Relaxed structures from a DFT study of SiH2OCH(CH2N(CH3)2)(CH3) adsorbed on Ni(111)

They can include metastable forms and reference structures, such as a clean host or a free molecule. Learned potentials proposed many of the starting structures, and made any amorphous part.

A slab (C5H14NNi64OSi, net moment 38.5 μB), relaxed in rev-vdW-DF2 with the first 32 atoms held:
86
Lattice="9.8909 0 0 -4.9455 8.5658 0 0 0 25" pbc="T T F"
Ni 0 0 6
Ni 2.473 0 6
Ni 4.946 0 6
Ni 7.418 0 6
Ni -1.236 2.141 6
Ni 1.236 2.141 6
Ni 3.709 2.141 6
Ni 6.182 2.141 6
Ni -2.473 4.283 6
Ni 0 4.283 6
Ni 2.473 4.283 6
Ni 4.946 4.283 6
Ni -3.709 6.424 6
Ni -1.236 6.424 6
Ni 1.236 6.424 6
Ni 3.709 6.424 6
Ni 0 1.428 8.019
Ni 2.473 1.428 8.019
Ni 4.946 1.428 8.019
Ni 7.418 1.428 8.019
Ni -1.236 3.569 8.019
Ni 1.236 3.569 8.019
Ni 3.709 3.569 8.019
Ni 6.182 3.569 8.019
Ni -2.473 5.71 8.019
Ni 0 5.71 8.019
Ni 2.473 5.71 8.019
Ni 4.946 5.71 8.019
Ni -3.709 7.852 8.019
Ni -1.236 7.852 8.019
Ni 1.236 7.852 8.019
Ni 3.709 7.852 8.019
Ni 1.243 0.706 10.024
Ni 3.708 0.704 10.036
Ni 6.183 0.71 10.029
Ni 8.663 0.71 10.018
Ni 2.481 2.852 10.017
Ni 4.953 2.854 10.024
Ni 7.419 2.859 10.023
Ni 3.716 4.995 10.025
Ni 6.196 5.006 10.046
Ni -2.473 7.136 10.045
Ni 0.007 7.138 10.01
Ni 2.479 7.13 10.028
Ni 4.96 7.128 10.036
Ni 0.004 2.87 10.059
Ni -1.218 4.974 10.055
Ni 1.217 4.983 10.073
Ni 9.859 0.014 11.995
Ni 6.188 2.135 12.029
Ni 8.64 2.134 12.001
Ni 1.243 2.159 11.985
Ni 3.742 2.164 12.02
Ni -2.454 4.257 12.03
Ni 2.495 4.279 12.01
Ni 4.946 4.254 12.027
Ni -1.157 6.383 11.992
Ni 1.255 6.428 12.024
Ni 3.687 6.42 12.025
Ni 0.03 8.56 12.028
Ni 2.473 8.564 12.029
Ni 2.487 0.093 12.095
Ni 6.119 6.375 12.127
Ni 0.032 4.26 12.37
H 2.279 0.264 13.642
Si -2.358 7.118 13.645
H 5.926 6.513 13.7
H 0.667 1.911 14.336
H -1.072 2.279 14.548
H 2.293 3.617 14.489
N 0.213 3.972 14.575
H 0.095 6.55 14.557
H 1.855 5.312 14.807
C -0.054 2.545 14.873
C 1.59 4.27 15.029
H -1.768 4.523 14.959
O -1.851 6.915 15.204
C -0.775 4.748 15.377
C -0.566 6.27 15.402
H 0.044 2.357 15.961
H 1.687 4.08 16.117
H -0.756 4.359 16.416
H 0.129 7.892 16.641
C 0.003 6.803 16.704
H 0.981 6.35 16.917
H -0.677 6.574 17.538

A slab (C5H14NNi64OSi, net moment 38.5 μB), relaxed in rev-vdW-DF2 with the first 32 atoms held:
86
Lattice="9.8909 0 0 -4.9455 8.5658 0 0 0 25" pbc="T T F"
Ni 0 0 6
Ni 2.473 0 6
Ni 4.946 0 6
Ni 7.418 0 6
Ni -1.236 2.141 6
Ni 1.236 2.141 6
Ni 3.709 2.141 6
Ni 6.182 2.141 6
Ni -2.473 4.283 6
Ni 0 4.283 6
Ni 2.473 4.283 6
Ni 4.946 4.283 6
Ni -3.709 6.424 6
Ni -1.236 6.424 6
Ni 1.236 6.424 6
Ni 3.709 6.424 6
Ni 0 1.428 8.019
Ni 2.473 1.428 8.019
Ni 4.946 1.428 8.019
Ni 7.418 1.428 8.019
Ni -1.236 3.569 8.019
Ni 1.236 3.569 8.019
Ni 3.709 3.569 8.019
Ni 6.182 3.569 8.019
Ni -2.473 5.71 8.019
Ni 0 5.71 8.019
Ni 2.473 5.71 8.019
Ni 4.946 5.71 8.019
Ni -3.709 7.852 8.019
Ni -1.236 7.852 8.019
Ni 1.236 7.852 8.019
Ni 3.709 7.852 8.019
Ni 1.235 0.706 10.043
Ni 6.169 0.713 10.041
Ni 8.669 0.718 10.039
Ni 0.002 2.846 10.037
Ni 2.477 2.845 10.024
Ni 7.432 2.845 10.036
Ni 4.956 2.853 10.022
Ni -1.225 4.992 10.025
Ni 1.241 4.989 10.023
Ni 3.718 4.996 10.028
Ni 6.19 4.994 10.025
Ni -2.466 7.136 10.02
Ni 2.485 7.128 10.001
Ni 4.95 7.15 10.046
Ni 3.731 0.702 10.068
Ni 0.013 7.161 10.068
Ni 6.174 2.144 12.011
Ni 1.284 2.156 12.016
Ni 3.723 2.154 12.017
Ni -2.48 4.308 12.025
Ni 0.026 4.307 12.028
Ni 2.49 4.277 12.029
Ni 4.954 4.281 12.026
Ni -3.688 6.395 12.021
Ni -1.227 6.412 12.007
Ni 1.254 6.396 12.007
Ni 3.709 6.396 12.025
Ni 2.422 8.512 11.965
Ni -2.447 8.556 12.007
Ni -1.228 2.23 12.106
Ni -4.878 8.514 12.145
Ni 0.006 8.561 12.316
Si 8.491 0.683 13.647
H 0.198 0.019 13.722
H -1.024 2.381 13.655
H 1.466 7.006 14.23
H -1.399 6.877 14.518
H -2.14 8.503 14.48
N -0.018 8.497 14.527
H 4.123 1.87 14.65
H 5.896 1.808 14.823
C -1.323 7.903 14.909
C 4.96 1.304 15.085
C 1.064 7.599 15.074
O 7.955 0.63 15.2
H 3.529 6.505 15.417
H 0.59 6.879 15.763
C 2.233 8.188 15.873
H -1.426 7.884 16.013
H 4.842 1.286 16.186
C 3.151 7.045 16.301
H 6.791 0.135 16.77
H 2.619 6.328 16.943
H 4.007 7.448 16.858

A slab (C5H14NNi64OSi, net moment 38.9 μB), relaxed in rev-vdW-DF2 with the first 32 atoms held:
86
Lattice="9.8909 0 0 -4.9455 8.5658 0 0 0 25" pbc="T T F"
Ni 0 0 6
Ni 2.473 0 6
Ni 4.946 0 6
Ni 7.418 0 6
Ni -1.236 2.141 6
Ni 1.236 2.141 6
Ni 3.709 2.141 6
Ni 6.182 2.141 6
Ni -2.473 4.283 6
Ni 0 4.283 6
Ni 2.473 4.283 6
Ni 4.946 4.283 6
Ni -3.709 6.424 6
Ni -1.236 6.424 6
Ni 1.236 6.424 6
Ni 3.709 6.424 6
Ni 0 1.428 8.019
Ni 2.473 1.428 8.019
Ni 4.946 1.428 8.019
Ni 7.418 1.428 8.019
Ni -1.236 3.569 8.019
Ni 1.236 3.569 8.019
Ni 3.709 3.569 8.019
Ni 6.182 3.569 8.019
Ni -2.473 5.71 8.019
Ni 0 5.71 8.019
Ni 2.473 5.71 8.019
Ni 4.946 5.71 8.019
Ni -3.709 7.852 8.019
Ni -1.236 7.852 8.019
Ni 1.236 7.852 8.019
Ni 3.709 7.852 8.019
Ni 3.716 0.723 10.042
Ni 6.186 0.718 10.03
Ni 8.658 0.709 10.017
Ni 4.95 2.846 10.05
Ni 7.42 2.852 10.028
Ni -1.236 4.985 10.025
Ni 1.243 4.99 10.018
Ni 3.715 4.986 10.017
Ni 6.192 4.992 10.015
Ni -2.469 7.136 10.025
Ni 0.002 7.134 10.023
Ni 2.478 7.133 10.028
Ni 4.953 7.13 10.023
Ni 1.243 0.732 10.064
Ni 0.025 2.844 10.058
Ni 2.472 2.837 10.087
Ni -1.211 2.134 11.987
Ni -2.467 4.298 12.038
Ni -0.004 4.296 12.011
Ni 2.469 4.312 12.002
Ni 4.951 4.341 12.023
Ni -3.7 6.429 12.03
Ni -1.233 6.412 12.029
Ni 1.237 6.416 12.026
Ni 3.71 6.425 12.029
Ni -2.468 8.534 12.011
Ni 0.006 8.519 12.005
Ni 2.488 8.53 12.021
Ni 4.946 8.54 12.001
Ni 3.683 2.111 12.1
Ni 6.247 2.088 12.093
Ni 1.221 2.139 12.292
H 6.442 1.791 13.612
Si 5.399 3.194 13.822
O 3.924 2.391 14.175
H 2.108 0.254 14.435
H -1.024 2.208 14.382
H 9.523 0.543 14.473
N 1.091 2.091 14.494
H 0.389 4.068 14.683
C -0.252 1.573 14.844
H 2.159 3.909 14.786
H -0.456 8.387 14.796
C 2.075 1.144 15.094
C 1.208 3.448 15.077
H 5.928 3.611 15.169
C 3.487 1.665 15.332
C 4.419 0.506 15.659
H 5.429 0.871 15.897
H -0.387 1.582 15.946
H 1.694 0.811 16.081
H 3.481 2.387 16.171
H 1.127 3.404 16.181
H -0.902 8.508 16.526

A slab (C5H14NNi64OSi, net moment 38.4 μB), relaxed in rev-vdW-DF2 with the first 32 atoms held:
86
Lattice="9.8909 0 0 -4.9455 8.5658 0 0 0 25" pbc="T T F"
Ni 0 0 6
Ni 2.473 0 6
Ni 4.946 0 6
Ni 7.418 0 6
Ni -1.236 2.141 6
Ni 1.236 2.141 6
Ni 3.709 2.141 6
Ni 6.182 2.141 6
Ni -2.473 4.283 6
Ni 0 4.283 6
Ni 2.473 4.283 6
Ni 4.946 4.283 6
Ni -3.709 6.424 6
Ni -1.236 6.424 6
Ni 1.236 6.424 6
Ni 3.709 6.424 6
Ni 0 1.428 8.019
Ni 2.473 1.428 8.019
Ni 4.946 1.428 8.019
Ni 7.418 1.428 8.019
Ni -1.236 3.569 8.019
Ni 1.236 3.569 8.019
Ni 3.709 3.569 8.019
Ni 6.182 3.569 8.019
Ni -2.473 5.71 8.019
Ni 0 5.71 8.019
Ni 2.473 5.71 8.019
Ni 4.946 5.71 8.019
Ni -3.709 7.852 8.019
Ni -1.236 7.852 8.019
Ni 1.236 7.852 8.019
Ni 3.709 7.852 8.019
Ni 1.252 0.707 10.032
Ni 3.713 0.701 10.04
Ni 6.176 0.703 10.049
Ni 8.662 0.708 10.025
Ni 0.007 2.846 10.019
Ni 4.96 2.85 10.005
Ni 7.422 2.848 10.028
Ni 2.468 2.866 10.041
Ni -1.227 4.999 10.021
Ni 6.189 4.996 10.026
Ni -2.464 7.14 10.031
Ni 0.007 7.144 10.043
Ni 2.48 7.134 10.022
Ni 4.955 7.13 10.026
Ni 1.258 4.983 10.064
Ni 3.696 4.974 10.07
Ni -1.23 2.135 12.026
Ni 1.228 2.145 12.006
Ni 3.731 2.212 11.973
Ni 6.206 2.157 12.027
Ni -2.459 4.271 12.028
Ni -0.006 4.266 12.007
Ni 4.978 4.282 12.011
Ni -1.225 6.377 12.011
Ni 1.266 6.406 12.004
Ni 3.725 6.422 12.014
Ni 6.177 6.394 12.031
Ni 2.513 8.56 12.026
Ni 4.921 8.559 12.027
Ni -2.543 8.517 12.096
Ni 0.086 8.531 12.147
Ni 2.483 4.279 12.312
Si 3.66 0.849 13.643
H -2.61 8.171 13.598
H 0.075 8.404 13.746
H 1.228 2.532 14.223
N 2.432 4.264 14.525
H 0.614 5.368 14.547
H 2.101 6.359 14.504
H 4.227 5.354 14.621
H 4.436 3.593 14.79
C 1.642 5.454 14.929
C 1.731 3.043 15.069
C 3.8 4.442 15.064
O 3.579 1.334 15.213
H 0.973 0.497 15.582
H 0.92 3.389 15.732
C 2.503 2.01 15.896
H 1.618 5.542 16.034
H 3.781 4.559 16.166
C 1.515 0.969 16.417
H 2.992 2.506 16.75
H 2.058 0.188 16.966
H 0.78 1.429 17.092

A slab (C5H14NNi64OSi, net moment 38.5 μB), relaxed in rev-vdW-DF2 with the first 32 atoms held:
86
Lattice="9.8909 0 0 -4.9455 8.5658 0 0 0 25" pbc="T T F"
Ni 0 0 6
Ni 2.473 0 6
Ni 4.946 0 6
Ni 7.418 0 6
Ni -1.236 2.141 6
Ni 1.236 2.141 6
Ni 3.709 2.141 6
Ni 6.182 2.141 6
Ni -2.473 4.283 6
Ni 0 4.283 6
Ni 2.473 4.283 6
Ni 4.946 4.283 6
Ni -3.709 6.424 6
Ni -1.236 6.424 6
Ni 1.236 6.424 6
Ni 3.709 6.424 6
Ni 0 1.428 8.019
Ni 2.473 1.428 8.019
Ni 4.946 1.428 8.019
Ni 7.418 1.428 8.019
Ni -1.236 3.569 8.019
Ni 1.236 3.569 8.019
Ni 3.709 3.569 8.019
Ni 6.182 3.569 8.019
Ni -2.473 5.71 8.019
Ni 0 5.71 8.019
Ni 2.473 5.71 8.019
Ni 4.946 5.71 8.019
Ni -3.709 7.852 8.019
Ni -1.236 7.852 8.019
Ni 1.236 7.852 8.019
Ni 3.709 7.852 8.019
Ni 3.72 0.701 9.995
Ni 6.189 0.722 10.038
Ni 8.663 0.71 10.023
Ni 7.42 2.848 10.04
Ni 2.454 2.855 10.033
Ni 4.963 2.86 10.04
Ni -1.235 4.988 10.02
Ni 1.246 4.996 10.016
Ni 3.726 4.984 10.045
Ni -2.47 7.133 10.026
Ni 0.007 7.136 10.024
Ni 2.482 7.134 10.023
Ni 4.957 7.136 10.028
Ni 1.249 0.74 10.076
Ni 0.022 2.843 10.066
Ni 6.177 4.987 10.051
Ni 3.659 2.099 11.937
Ni -1.204 2.128 12.004
Ni -2.429 4.297 12.013
Ni 0.012 4.297 12.004
Ni 2.46 4.283 12.001
Ni -3.687 6.443 12.031
Ni -1.222 6.419 12.026
Ni 1.245 6.424 12.02
Ni 3.707 6.445 12.027
Ni -2.457 8.542 12.015
Ni 0.001 8.539 12.01
Ni 2.498 8.531 12.02
Ni -4.932 8.553 12.021
Ni 6.257 2.086 12.126
Ni 4.945 4.357 12.155
Ni 1.247 2.125 12.364
H 6.416 2.147 13.708
Si 4.803 2.729 13.665
H 5.051 4.355 13.811
H 3.431 0.579 14.116
H -0.954 2.717 14.388
H 0.708 4.317 14.481
H 9.285 0.973 14.604
N 1.105 2.24 14.575
H 2.425 3.912 14.755
C -0.32 1.987 14.915
C 1.396 3.634 15.001
C 3.364 1.047 15.126
O 4.136 2.275 15.116
H 1.407 0.295 15.295
C 1.887 1.279 15.414
H 0.069 8.45 15.87
H -0.479 2.099 16.006
C 3.97 0.093 16.14
H 1.248 3.731 16.095
H -1.523 7.704 16.146
H 1.764 1.59 16.473
H 3.946 0.527 17.151
